Relaxed structures: I4/mcm W5Si3(110) on P63/mmc Tl(0001)

4 cells of W5Si3(110) on 12 of Tl(0001), with [1-1-1] along [11-20]; the film is strained by −1.0% and −3.9% in the plane and +2.3% along its normal. The learned potential PET-MAD placed the film on the substrate, for up to three pairs of terminations. DFT then relaxed up to 6 Å on each side of the interface, with the rest of the substrate held and the rest of the film rigid, and the same atoms of each slab alone.

The interface (48 Si, 60 Tl and 80 W atoms), relaxed in r2SCAN+rVV10:
188
Lattice="-6.9977 0 0 0 -18.1806 0 0 0 40.32" pbc="T T F"
Tl -5.25 -17.172 6.944
Tl -1.751 -17.172 6.944
Tl -3.5 -14.142 6.944
Tl -0.001 -14.142 6.944
Tl -5.25 -11.112 6.944
Tl -1.751 -11.112 6.944
Tl -3.5 -8.082 6.944
Tl -0.001 -8.082 6.944
Tl -5.25 -5.052 6.944
Tl -1.751 -5.052 6.944
Tl -3.5 -2.022 6.944
Tl -0.001 -2.022 6.944
Tl -3.5 -16.164 9.754
Tl -0.001 -16.164 9.754
Tl -5.249 -13.134 9.754
Tl -1.75 -13.134 9.754
Tl -3.5 -10.104 9.754
Tl -0.001 -10.104 9.754
Tl -5.249 -7.074 9.754
Tl -1.75 -7.074 9.754
Tl -3.5 -4.044 9.754
Tl -0.001 -4.044 9.754
Tl -5.249 -1.014 9.754
Tl -1.75 -1.014 9.754
Tl -5.248 -17.171 12.514
Tl -1.749 -17.171 12.514
Tl -3.499 -14.14 12.514
Tl 0 -14.14 12.514
Tl -5.248 -11.11 12.514
Tl -1.749 -11.11 12.514
Tl -3.499 -8.08 12.514
Tl 0 -8.08 12.514
Tl -5.248 -5.05 12.514
Tl -1.749 -5.05 12.514
Tl -3.499 -2.02 12.514
Tl 0 -2.02 12.514
Tl -3.538 -16.189 15.083
Tl -5.212 -13.208 15.174
Tl -1.865 -1.018 15.194
Tl -0.033 -16.181 15.307
Tl -6.916 -10.265 15.251
Tl -5.233 -7.287 15.287
Tl -1.807 -6.982 15.297
Tl -0.148 -3.972 15.271
Tl -3.348 -10.221 15.443
Tl -3.749 -4.04 15.476
Tl -1.732 -13.231 15.708
Tl -5.357 -0.984 15.695
Tl -2.197 -17.129 17.858
Tl -4.963 -15.393 17.875
Tl -5.416 -11.769 17.898
Tl -0.664 -8.693 17.89
Tl -6.512 -5.689 17.887
Tl -1.72 -2.607 17.898
Tl -3.97 -8.705 18.419
Tl -3.208 -5.668 18.427
Tl -5.2 -2.85 18.641
Tl -0.803 -14.303 18.703
Tl -1.967 -11.51 18.652
Tl -6.353 -0.041 18.706
Si -4.442 -13.984 20.509
Si -6.209 -9.46 20.528
Si -0.949 -4.891 20.521
Si -2.713 -0.366 20.509
W -4.802 -16.695 20.637
W -2.35 -15.842 20.634
W -6.578 -12.171 20.614
W -4.131 -11.257 20.628
W -1.308 -7.63 20.598
W -5.856 -6.715 20.603
W -3.031 -3.086 20.618
W -0.583 -2.178 20.608
W -2.257 -13.154 21.446
W -4.894 -1.198 21.447
W -0.522 -17.693 21.476
W -6.633 -14.839 21.476
W -1.422 -10.248 21.453
W -4.02 -8.607 21.478
W -3.135 -5.737 21.479
W -5.736 -4.101 21.454
W -3.126 -17.411 22.923
Si -5.635 -17.072 22.94
Si -1.52 -15.458 22.939
W -4.027 -15.121 22.921
W -4.887 -12.866 22.91
Si -0.4 -12.505 22.93
Si -3.259 -10.939 22.935
W -5.777 -10.574 22.926
W -6.64 -8.321 22.912
Si -2.143 -7.952 22.931
Si -5.008 -6.399 22.933
W -0.513 -6.028 22.911
W -1.377 -3.777 22.92
Si -3.893 -3.417 22.932
Si -6.755 -1.844 22.927
W -2.268 -1.485 22.911
W -0.547 -17.735 24.29
W -6.608 -14.799 24.291
W -2.3 -13.183 24.282
W -1.359 -10.25 24.28
W -4.045 -8.643 24.285
W -3.108 -5.707 24.288
W -5.797 -4.099 24.28
W -4.852 -1.167 24.279
Si -4.454 -13.987 25.243
Si -6.204 -9.442 25.245
Si -0.951 -4.907 25.244
Si -2.701 -0.364 25.245
W -4.804 -16.709 25.346
W -2.35 -15.824 25.346
W -6.556 -12.162 25.346
W -4.101 -11.278 25.341
W -1.306 -7.619 25.343
W -5.847 -6.731 25.345
W -3.052 -3.073 25.342
W -0.596 -2.19 25.345
Si -0.078 -16.266 26.372
Si -0.952 -13.993 26.374
Si -1.827 -11.721 26.372
Si -2.702 -9.448 26.374
Si -3.577 -7.175 26.372
Si -4.451 -4.903 26.374
Si -5.326 -2.63 26.372
Si -6.201 -0.357 26.374
W -1.476 -18.085 27.41
W -5.679 -14.448 27.413
W -3.225 -13.54 27.41
W -0.43 -9.903 27.413
W -4.975 -8.995 27.41
W -2.18 -5.358 27.413
W -6.724 -4.449 27.41
W -3.929 -0.813 27.413
Si -3.576 -16.265 27.515
Si -5.325 -11.72 27.515
Si -0.077 -7.175 27.515
Si -1.826 -2.63 27.515
W -5.747 -17.071 28.431
W -1.407 -15.461 28.433
W -0.499 -12.526 28.431
W -3.156 -10.916 28.433
W -2.248 -7.981 28.431
W -4.905 -6.371 28.433
W -3.998 -3.435 28.431
W -6.655 -1.825 28.433
Si -0.624 -17.754 29.839
W -3.142 -17.397 29.816
W -4.013 -15.132 29.816
Si -6.527 -14.778 29.839
Si -2.374 -13.209 29.839
W -4.891 -12.852 29.816
W -5.762 -10.587 29.816
Si -1.278 -10.233 29.839
Si -4.123 -8.664 29.839
W -6.641 -8.307 29.816
W -0.514 -6.042 29.816
Si -3.028 -5.688 29.839
Si -5.872 -4.119 29.839
W -1.392 -3.762 29.816
W -2.263 -1.497 29.816
Si -4.777 -1.142 29.839
W -5.708 -17.056 31.248
W -1.443 -15.474 31.247
W -0.46 -12.511 31.248
W -3.193 -10.929 31.247
W -2.209 -7.966 31.248
W -4.942 -6.384 31.247
W -3.959 -3.421 31.248
W -6.692 -1.839 31.247
W -1.455 -18.08 32.208
W -5.692 -14.454 32.205
W -3.205 -13.535 32.208
W -0.444 -9.909 32.205
W -4.954 -8.99 32.208
W -2.194 -5.364 32.205
W -6.703 -4.445 32.208
W -3.943 -0.819 32.205
Si -3.574 -16.265 32.307
Si -5.323 -11.72 32.307
Si -0.075 -7.175 32.307
Si -1.824 -2.629 32.307
Si -0.078 -16.265 33.362
Si -0.948 -13.992 33.364
Si -1.827 -11.72 33.362
Si -2.697 -9.447 33.364
Si -3.577 -7.175 33.362
Si -4.447 -4.901 33.364
Si -5.326 -2.63 33.362
Si -6.196 -0.356 33.364

The strained slab of I4/mcm W5Si3(110) alone (48 Si and 80 W atoms), relaxed in r2SCAN+rVV10:
128
Lattice="-6.9977 0 0 0 -18.1806 0 0 0 26.88" pbc="T T F"
Si -4.449 -13.993 6.943
Si -6.198 -9.448 6.943
Si -0.95 -4.903 6.943
Si -2.699 -0.358 6.943
W -4.786 -16.722 7.229
W -2.362 -15.812 7.228
W -6.535 -12.177 7.229
W -4.111 -11.266 7.228
W -1.287 -7.632 7.229
W -5.861 -6.721 7.228
W -3.036 -3.087 7.229
W -0.612 -2.176 7.228
W -0.472 -17.69 7.981
W -6.675 -14.844 7.98
W -2.222 -13.144 7.981
W -1.427 -10.299 7.98
W -3.971 -8.599 7.981
W -3.176 -5.754 7.98
W -5.721 -4.054 7.981
W -4.926 -1.209 7.98
W -3.125 -17.416 9.455
Si -5.638 -17.064 9.5
Si -1.508 -15.473 9.5
W -4.021 -15.122 9.45
W -4.875 -12.871 9.455
Si -0.39 -12.519 9.5
Si -3.257 -10.928 9.5
W -5.771 -10.577 9.45
W -6.624 -8.326 9.455
Si -2.139 -7.974 9.5
Si -5.007 -6.383 9.5
W -0.522 -6.032 9.45
W -1.376 -3.781 9.455
Si -3.889 -3.428 9.5
Si -6.756 -1.838 9.5
W -2.272 -1.486 9.45
W -0.547 -17.735 10.829
W -6.6 -14.802 10.828
W -2.296 -13.19 10.829
W -1.352 -10.257 10.829
W -4.046 -8.645 10.829
W -3.101 -5.712 10.828
W -5.795 -4.099 10.829
W -4.851 -1.167 10.828
Si -4.448 -13.997 11.788
Si -6.198 -9.452 11.788
Si -0.949 -4.907 11.788
Si -2.699 -0.361 11.788
W -4.797 -16.718 11.892
W -2.35 -15.818 11.891
W -6.546 -12.172 11.892
W -4.099 -11.273 11.891
W -1.298 -7.627 11.892
W -5.849 -6.728 11.891
W -3.047 -3.082 11.892
W -0.601 -2.183 11.891
Si -0.075 -16.268 12.919
Si -0.949 -13.995 12.922
Si -1.824 -11.723 12.919
Si -2.699 -9.45 12.922
Si -3.574 -7.178 12.919
Si -4.448 -4.905 12.922
Si -5.323 -2.633 12.919
Si -6.197 -0.36 12.922
W -1.473 -18.087 13.958
W -5.676 -14.451 13.961
W -3.222 -13.542 13.958
W -0.427 -9.906 13.961
W -4.972 -8.997 13.958
W -2.177 -5.36 13.961
W -6.721 -4.452 13.958
W -3.926 -0.815 13.961
Si -3.573 -16.268 14.063
Si -5.322 -11.722 14.063
Si -0.074 -7.177 14.063
Si -1.823 -2.632 14.063
W -5.744 -17.073 14.979
W -1.403 -15.463 14.981
W -0.496 -12.528 14.979
W -3.153 -10.918 14.981
W -2.245 -7.983 14.979
W -4.902 -6.373 14.981
W -3.994 -3.438 14.979
W -6.652 -1.828 14.981
Si -0.621 -17.757 16.387
W -3.139 -17.4 16.364
W -4.01 -15.135 16.363
Si -6.523 -14.78 16.387
Si -2.37 -13.211 16.387
W -4.888 -12.854 16.364
W -5.759 -10.59 16.363
Si -1.275 -10.235 16.387
Si -4.12 -8.666 16.387
W -6.638 -8.309 16.364
W -0.511 -6.045 16.363
Si -3.025 -5.69 16.387
Si -5.869 -4.121 16.387
W -1.389 -3.764 16.364
W -2.26 -1.499 16.363
Si -4.774 -1.145 16.387
W -5.705 -17.058 17.796
W -1.44 -15.477 17.795
W -0.457 -12.513 17.796
W -3.19 -10.932 17.795
W -2.206 -7.968 17.796
W -4.939 -6.386 17.795
W -3.955 -3.423 17.796
W -6.688 -1.841 17.795
W -1.452 -18.082 18.756
W -5.689 -14.456 18.753
W -3.201 -13.537 18.756
W -0.441 -9.911 18.753
W -4.951 -8.992 18.756
W -2.19 -5.366 18.753
W -6.7 -4.447 18.756
W -3.94 -0.821 18.753
Si -3.571 -16.267 18.855
Si -5.32 -11.722 18.855
Si -0.072 -7.177 18.855
Si -1.821 -2.632 18.855
Si -0.075 -16.267 19.91
Si -0.945 -13.994 19.912
Si -1.824 -11.722 19.91
Si -2.694 -9.449 19.912
Si -3.574 -7.177 19.91
Si -4.444 -4.904 19.912
Si -5.323 -2.632 19.91
Si -6.193 -0.359 19.912

The interface (48 Si, 60 Tl and 80 W atoms), relaxed in r2SCAN+rVV10:
188
Lattice="-6.9977 0 0 0 -18.1806 0 0 0 40.32" pbc="T T F"
Tl -5.25 -17.172 6.723
Tl -1.751 -17.172 6.723
Tl -3.5 -14.142 6.723
Tl -0.001 -14.142 6.723
Tl -5.25 -11.112 6.723
Tl -1.751 -11.112 6.723
Tl -3.5 -8.082 6.723
Tl -0.001 -8.082 6.723
Tl -5.25 -5.052 6.723
Tl -1.751 -5.052 6.723
Tl -3.5 -2.022 6.723
Tl -0.001 -2.022 6.723
Tl -3.5 -16.164 9.532
Tl -0.001 -16.164 9.532
Tl -5.249 -13.134 9.532
Tl -1.75 -13.134 9.532
Tl -3.5 -10.104 9.532
Tl -0.001 -10.104 9.532
Tl -5.249 -7.074 9.532
Tl -1.75 -7.074 9.532
Tl -3.5 -4.044 9.532
Tl -0.001 -4.044 9.532
Tl -5.249 -1.014 9.532
Tl -1.75 -1.014 9.532
Tl -5.248 -17.171 12.292
Tl -1.749 -17.171 12.292
Tl -3.499 -14.14 12.292
Tl 0 -14.14 12.292
Tl -5.248 -11.11 12.292
Tl -1.749 -11.11 12.292
Tl -3.499 -8.08 12.292
Tl 0 -8.08 12.292
Tl -5.248 -5.05 12.292
Tl -1.749 -5.05 12.292
Tl -3.499 -2.02 12.292
Tl 0 -2.02 12.292
Tl -1.767 -13.381 14.901
Tl -1.837 -0.941 14.874
Tl -3.477 -10.021 14.997
Tl -6.838 -9.927 14.953
Tl -3.46 -4.018 14.97
Tl -3.725 -16.095 15.096
Tl -1.594 -7.044 15.065
Tl -6.909 -4.091 15.112
Tl -5.311 -0.991 15.113
Tl -5.272 -13.035 15.208
Tl -0.05 -16.207 15.304
Tl -5.012 -6.989 15.563
Tl -1.527 -11.351 17.219
Tl -0.748 -2.06 17.659
Tl -2.319 -17.282 17.751
Tl -3.865 -2.271 17.803
Tl -2.357 -5.38 17.904
Tl -5.439 -11.107 18.008
Tl -0.141 -7.979 18.048
Tl -5.65 -17.499 18.119
Tl -3.492 -14.177 18.143
Tl -6.943 -14.003 18.139
Tl -5.9 -4.865 18.306
Tl -3.261 -8.911 18.401
Si -0.745 -16.064 19.796
Si -2.477 -11.494 19.791
Si -4.274 -6.773 19.775
Si -5.98 -2.276 19.808
Si -5.103 -13.715 20.825
Si -6.841 -9.2 20.806
Si -1.617 -4.583 20.808
Si -3.351 -0.073 20.804
W -5.479 -16.443 20.932
W -2.976 -15.536 20.943
W -0.225 -11.902 20.91
W -4.706 -10.981 20.91
W -2.004 -7.323 20.912
W -6.506 -6.448 20.921
W -3.735 -2.777 20.918
W -1.244 -1.883 20.931
W -1.159 -17.492 21.827
W -0.314 -14.486 21.778
W -2.9 -12.948 21.801
W -2.06 -9.928 21.771
W -4.662 -8.368 21.779
W -3.798 -5.375 21.815
W -6.406 -3.841 21.78
W -5.548 -0.829 21.819
W -3.796 -17.128 23.243
W -4.657 -14.824 23.238
W -5.555 -12.583 23.228
Si -1.066 -12.185 23.249
Si -3.898 -10.669 23.25
W -6.41 -10.281 23.231
W -0.308 -8.037 23.214
W -1.163 -5.736 23.234
W -2.046 -3.49 23.244
W -2.914 -1.193 23.24
Si -6.309 -16.727 23.266
Si -2.14 -15.22 23.268
Si -2.822 -7.639 23.253
Si -5.649 -6.126 23.251
Si -4.563 -3.102 23.253
Si -0.395 -1.592 23.262
W -1.202 -17.439 24.629
W -0.254 -14.512 24.625
W -2.956 -12.891 24.621
W -2.005 -9.974 24.613
W -4.71 -8.345 24.618
W -3.759 -5.424 24.625
W -6.455 -3.801 24.617
W -5.504 -0.884 24.627
Si -5.107 -13.697 25.569
Si -6.859 -9.154 25.562
Si -1.606 -4.618 25.57
Si -3.354 -0.07 25.573
W -5.456 -16.431 25.667
W -3.006 -15.521 25.666
W -0.208 -11.886 25.667
W -4.755 -10.976 25.666
W -1.957 -7.341 25.667
W -6.504 -6.431 25.666
W -3.706 -2.796 25.667
W -1.256 -1.886 25.666
Si -0.733 -15.976 26.703
Si -1.607 -13.703 26.706
Si -2.482 -11.431 26.703
Si -3.357 -9.158 26.706
Si -4.232 -6.886 26.703
Si -5.106 -4.613 26.706
Si -5.981 -2.34 26.703
Si -6.856 -0.068 26.706
W -2.131 -17.795 27.742
W -6.334 -14.158 27.745
W -3.881 -13.25 27.742
W -1.085 -9.613 27.745
W -5.63 -8.705 27.742
W -2.835 -5.068 27.745
W -0.382 -4.16 27.742
W -4.584 -0.523 27.745
Si -4.231 -15.975 27.846
Si -5.98 -11.43 27.846
Si -0.732 -6.885 27.846
Si -2.481 -2.34 27.846
W -6.4 -16.782 28.767
W -2.064 -15.17 28.77
W -1.152 -12.236 28.767
W -3.813 -10.625 28.77
W -2.901 -7.691 28.767
W -5.562 -6.079 28.77
W -4.651 -3.146 28.767
W -0.314 -1.534 28.77
Si -1.277 -17.481 30.15
W -3.8 -17.104 30.157
W -4.664 -14.846 30.159
Si -0.186 -14.469 30.152
Si -3.026 -12.936 30.15
W -5.55 -12.559 30.157
W -6.413 -10.301 30.159
Si -1.935 -9.924 30.152
Si -4.776 -8.391 30.15
W -0.301 -8.014 30.157
W -1.165 -5.756 30.159
Si -3.684 -5.379 30.152
Si -6.525 -3.846 30.15
W -2.051 -3.469 30.157
W -2.914 -1.21 30.159
Si -5.434 -0.833 30.152
W -6.406 -16.715 31.571
W -2.055 -15.237 31.572
W -1.157 -12.17 31.571
W -3.805 -10.691 31.572
W -2.907 -7.625 31.571
W -5.554 -6.146 31.572
W -4.656 -3.08 31.571
W -0.306 -1.601 31.572
W -2.085 -17.8 32.489
W -6.375 -14.158 32.492
W -3.835 -13.255 32.489
W -1.127 -9.613 32.492
W -5.584 -8.71 32.489
W -2.876 -5.068 32.492
W -0.336 -4.165 32.489
W -4.626 -0.523 32.492
Si -4.227 -15.98 32.638
Si -5.977 -11.435 32.638
Si -0.728 -6.889 32.638
Si -2.478 -2.344 32.638
Si -1.607 -13.705 33.602
Si -3.356 -9.16 33.602
Si -5.106 -4.615 33.602
Si -6.855 -0.07 33.602

The strained slab of I4/mcm W5Si3(110) alone (48 Si and 80 W atoms), relaxed in r2SCAN+rVV10:
128
Lattice="-6.9977 0 0 0 -18.1806 0 0 0 26.88" pbc="T T F"
Si -0.736 -15.975 6.532
Si -2.485 -11.43 6.532
Si -4.235 -6.885 6.532
Si -5.984 -2.34 6.532
Si -5.109 -13.703 7.456
Si -6.858 -9.158 7.456
Si -1.61 -4.613 7.456
Si -3.359 -0.068 7.456
W -5.514 -16.422 7.678
W -2.956 -15.529 7.678
W -0.265 -11.877 7.678
W -4.705 -10.984 7.678
W -2.015 -7.332 7.678
W -6.454 -6.439 7.678
W -3.764 -2.787 7.678
W -1.206 -1.893 7.678
W -1.138 -17.505 8.536
W -0.333 -14.446 8.536
W -2.887 -12.96 8.536
W -2.082 -9.9 8.536
W -4.637 -8.415 8.536
W -3.832 -5.355 8.536
W -6.386 -3.87 8.536
W -5.581 -0.81 8.536
W -3.801 -17.127 9.95
Si -6.319 -16.728 10.003
Si -2.15 -15.222 10.003
W -4.668 -14.824 9.95
W -5.551 -12.582 9.95
Si -1.071 -12.183 10.003
Si -3.899 -10.677 10.003
W -6.417 -10.279 9.95
W -0.302 -8.037 9.95
Si -2.82 -7.638 10.003
Si -5.649 -6.132 10.003
W -1.169 -5.734 9.95
W -2.052 -3.492 9.95
Si -4.57 -3.093 10.003
Si -0.4 -1.587 10.003
W -2.918 -1.188 9.95
W -1.209 -17.434 11.363
W -0.262 -14.517 11.364
W -2.959 -12.889 11.363
W -2.012 -9.972 11.364
W -4.708 -8.344 11.363
W -3.761 -5.427 11.364
W -6.457 -3.798 11.363
W -5.511 -0.882 11.364
Si -5.11 -13.703 12.292
Si -6.859 -9.158 12.292
Si -1.611 -4.613 12.292
Si -3.36 -0.068 12.292
W -5.46 -16.43 12.401
W -3.009 -15.521 12.4
W -0.211 -11.885 12.401
W -4.758 -10.976 12.4
W -1.961 -7.34 12.401
W -6.508 -6.43 12.4
W -3.71 -2.795 12.401
W -1.26 -1.885 12.4
Si -0.737 -15.975 13.437
Si -1.611 -13.702 13.44
Si -2.486 -11.43 13.437
Si -3.361 -9.157 13.44
Si -4.236 -6.885 13.437
Si -5.11 -4.612 13.44
Si -5.985 -2.34 13.437
Si -6.859 -0.067 13.44
W -2.135 -17.794 14.476
W -6.337 -14.158 14.479
W -3.884 -13.249 14.476
W -1.089 -9.613 14.479
W -5.634 -8.704 14.476
W -2.839 -5.067 14.479
W -0.385 -4.159 14.476
W -4.588 -0.522 14.479
Si -4.235 -15.974 14.58
Si -5.984 -11.429 14.58
Si -0.736 -6.884 14.58
Si -2.485 -2.339 14.58
W -6.404 -16.781 15.501
W -2.067 -15.169 15.504
W -1.155 -12.236 15.501
W -3.817 -10.624 15.504
W -2.905 -7.69 15.501
W -5.566 -6.079 15.504
W -4.654 -3.145 15.501
W -0.318 -1.534 15.504
Si -1.28 -17.48 16.884
W -3.804 -17.103 16.891
W -4.667 -14.845 16.893
Si -0.189 -14.468 16.886
Si -3.03 -12.935 16.884
W -5.553 -12.558 16.891
W -6.417 -10.3 16.893
Si -1.939 -9.923 16.886
Si -4.779 -8.39 16.884
W -0.305 -8.013 16.891
W -1.169 -5.755 16.893
Si -3.688 -5.378 16.886
Si -6.529 -3.845 16.884
W -2.054 -3.468 16.891
W -2.918 -1.21 16.893
Si -5.438 -0.833 16.886
W -6.409 -16.715 18.305
W -2.059 -15.236 18.306
W -1.161 -12.169 18.305
W -3.808 -10.691 18.306
W -2.91 -7.624 18.305
W -5.558 -6.146 18.306
W -4.66 -3.079 18.305
W -0.309 -1.6 18.306
W -2.089 -17.799 19.223
W -6.379 -14.157 19.226
W -3.838 -13.254 19.223
W -1.13 -9.612 19.226
W -5.588 -8.709 19.223
W -2.88 -5.067 19.226
W -0.339 -4.164 19.223
W -4.629 -0.522 19.226
Si -4.231 -15.979 19.372
Si -5.98 -11.434 19.372
Si -0.732 -6.889 19.372
Si -2.481 -2.344 19.372
Si -1.61 -13.704 20.336
Si -3.36 -9.159 20.336
Si -5.109 -4.614 20.336
Si -6.859 -0.069 20.336

The interface (48 Si, 60 Tl and 80 W atoms), relaxed in r2SCAN+rVV10:
188
Lattice="-6.9977 0 0 0 -18.1806 0 0 0 40.32" pbc="T T F"
Tl -5.25 -17.172 6.916
Tl -1.751 -17.172 6.916
Tl -3.5 -14.142 6.916
Tl -0.001 -14.142 6.916
Tl -5.25 -11.112 6.916
Tl -1.751 -11.112 6.916
Tl -3.5 -8.082 6.916
Tl -0.001 -8.082 6.916
Tl -5.25 -5.052 6.916
Tl -1.751 -5.052 6.916
Tl -3.5 -2.022 6.916
Tl -0.001 -2.022 6.916
Tl -3.5 -16.164 9.725
Tl -0.001 -16.164 9.725
Tl -5.249 -13.134 9.725
Tl -1.75 -13.134 9.725
Tl -3.5 -10.104 9.725
Tl -0.001 -10.104 9.725
Tl -5.249 -7.074 9.725
Tl -1.75 -7.074 9.725
Tl -3.5 -4.044 9.725
Tl -0.001 -4.044 9.725
Tl -5.249 -1.014 9.725
Tl -1.75 -1.014 9.725
Tl -5.248 -17.171 12.485
Tl -1.749 -17.171 12.485
Tl -3.499 -14.14 12.485
Tl 0 -14.14 12.485
Tl -5.248 -11.11 12.485
Tl -1.749 -11.11 12.485
Tl -3.499 -8.08 12.485
Tl 0 -8.08 12.485
Tl -5.248 -5.05 12.485
Tl -1.749 -5.05 12.485
Tl -3.499 -2.02 12.485
Tl 0 -2.02 12.485
Tl -3.529 -10.094 15.048
Tl -1.618 -13.229 15.075
Tl -5.375 -7.089 15.09
Tl -0.183 -4.096 15.127
Tl -1.81 -1.033 15.217
Tl -6.91 -16.292 15.255
Tl -3.46 -16.117 15.276
Tl -5.209 -1.143 15.264
Tl -1.799 -7.147 15.43
Tl -3.585 -4.083 15.487
Tl -5.067 -13.072 15.591
Tl -6.915 -10.135 15.731
Tl -2.337 -11.539 17.684
Tl -0.178 -14.297 17.849
Tl -3.955 -8.38 17.768
Tl -5.643 -5.409 17.9
Tl -0.065 -2.211 17.883
Tl -5.189 -17.429 18.096
Tl -1.823 -17.335 18.106
Tl -1.992 -5.371 18.511
Tl -3.345 -2.225 18.462
Tl -3.884 -14.549 18.649
Tl -0.445 -8.212 18.649
Tl -5.754 -11.308 18.705
Si -6.734 -18.149 20.407
Si -0.578 -15.856 20.393
Si -1.447 -13.592 20.418
Si -2.334 -11.323 20.422
Si -3.221 -9.06 20.419
Si -4.108 -6.793 20.388
Si -4.963 -4.5 20.438
Si -5.846 -2.242 20.422
Si -3.227 -18.129 21.485
W -5.32 -16.302 21.546
Si -4.971 -13.597 21.517
Si -6.711 -9.067 21.506
Si -1.473 -4.503 21.483
W -2.852 -15.432 21.575
W -0.076 -11.763 21.581
W -4.607 -10.899 21.567
W -1.833 -7.202 21.554
W -6.36 -6.354 21.56
W -3.574 -2.662 21.554
W -1.127 -1.799 21.567
W -1.07 -17.337 22.52
W -0.114 -14.418 22.538
W -2.816 -12.787 22.534
W -1.869 -9.858 22.533
W -4.573 -8.243 22.53
W -3.62 -5.322 22.535
W -6.327 -3.703 22.523
W -5.373 -0.767 22.522
W -3.652 -17.019 23.927
Si -6.156 -16.657 23.927
Si -2.026 -15.095 23.938
W -4.533 -14.726 23.93
W -5.4 -12.472 23.938
Si -0.911 -12.109 23.94
Si -3.778 -10.544 23.936
W -6.286 -10.182 23.933
W -0.159 -7.928 23.923
Si -2.664 -7.561 23.932
Si -5.532 -6.001 23.935
W -1.039 -5.633 23.923
W -1.91 -3.384 23.927
Si -4.417 -3.009 23.928
Si -0.275 -1.462 23.934
W -2.786 -1.085 23.924
W -1.058 -17.332 25.323
W -0.133 -14.417 25.33
W -2.808 -12.784 25.33
W -1.887 -9.871 25.333
W -4.56 -8.238 25.328
W -3.635 -5.327 25.328
W -6.307 -3.692 25.331
W -5.383 -0.781 25.33
Si -3.224 -18.146 26.257
Si -4.973 -13.601 26.257
Si -6.723 -9.055 26.257
Si -1.474 -4.51 26.257
W -5.322 -16.328 26.358
W -2.872 -15.418 26.358
W -0.074 -11.783 26.358
W -4.621 -10.873 26.358
W -1.823 -7.237 26.358
W -6.371 -6.328 26.358
W -3.573 -2.692 26.358
W -1.122 -1.783 26.358
Si -6.722 -18.145 27.397
Si -0.599 -15.873 27.395
Si -1.474 -13.6 27.397
Si -2.349 -11.327 27.395
Si -3.223 -9.055 27.397
Si -4.098 -6.782 27.395
Si -4.973 -4.509 27.397
Si -5.848 -2.237 27.395
W -1.998 -17.692 28.424
W -6.198 -14.054 28.427
W -3.747 -13.147 28.424
W -0.95 -9.509 28.427
W -5.497 -8.602 28.424
W -2.699 -4.964 28.427
W -0.248 -4.056 28.424
W -4.449 -0.418 28.427
Si -4.098 -15.87 28.522
Si -5.847 -11.325 28.522
Si -0.599 -6.78 28.522
Si -2.348 -2.235 28.522
W -6.26 -16.676 29.461
W -1.935 -15.068 29.464
W -1.011 -12.131 29.461
W -3.684 -10.523 29.464
W -2.761 -7.586 29.461
W -5.434 -5.978 29.464
W -4.51 -3.041 29.461
W -0.186 -1.433 29.464
Si -1.145 -17.349 30.81
Si -0.05 -14.396 30.811
Si -2.894 -12.804 30.81
Si -1.8 -9.851 30.811
Si -4.643 -8.258 30.81
Si -3.549 -5.306 30.811
Si -6.393 -3.713 30.81
Si -5.298 -0.761 30.811
W -3.67 -16.994 30.854
W -4.528 -14.746 30.86
W -5.419 -12.449 30.854
W -6.277 -10.201 30.86
W -0.171 -7.904 30.854
W -1.029 -5.656 30.86
W -1.92 -3.359 30.854
W -2.779 -1.111 30.86
W -6.224 -16.675 32.233
W -1.966 -15.07 32.237
W -0.976 -12.13 32.233
W -3.716 -10.525 32.237
W -2.725 -7.585 32.233
W -5.465 -5.98 32.237
W -4.475 -3.04 32.233
W -0.217 -1.434 32.237
W -2.037 -17.698 33.086
W -6.165 -14.054 33.09
W -3.786 -13.153 33.086
W -0.917 -9.509 33.09
W -5.535 -8.608 33.086
W -2.666 -4.964 33.09
W -0.287 -4.063 33.086
W -4.416 -0.419 33.09
Si -4.094 -15.875 33.349
Si -5.844 -11.33 33.349
Si -0.596 -6.785 33.349
Si -2.345 -2.24 33.349
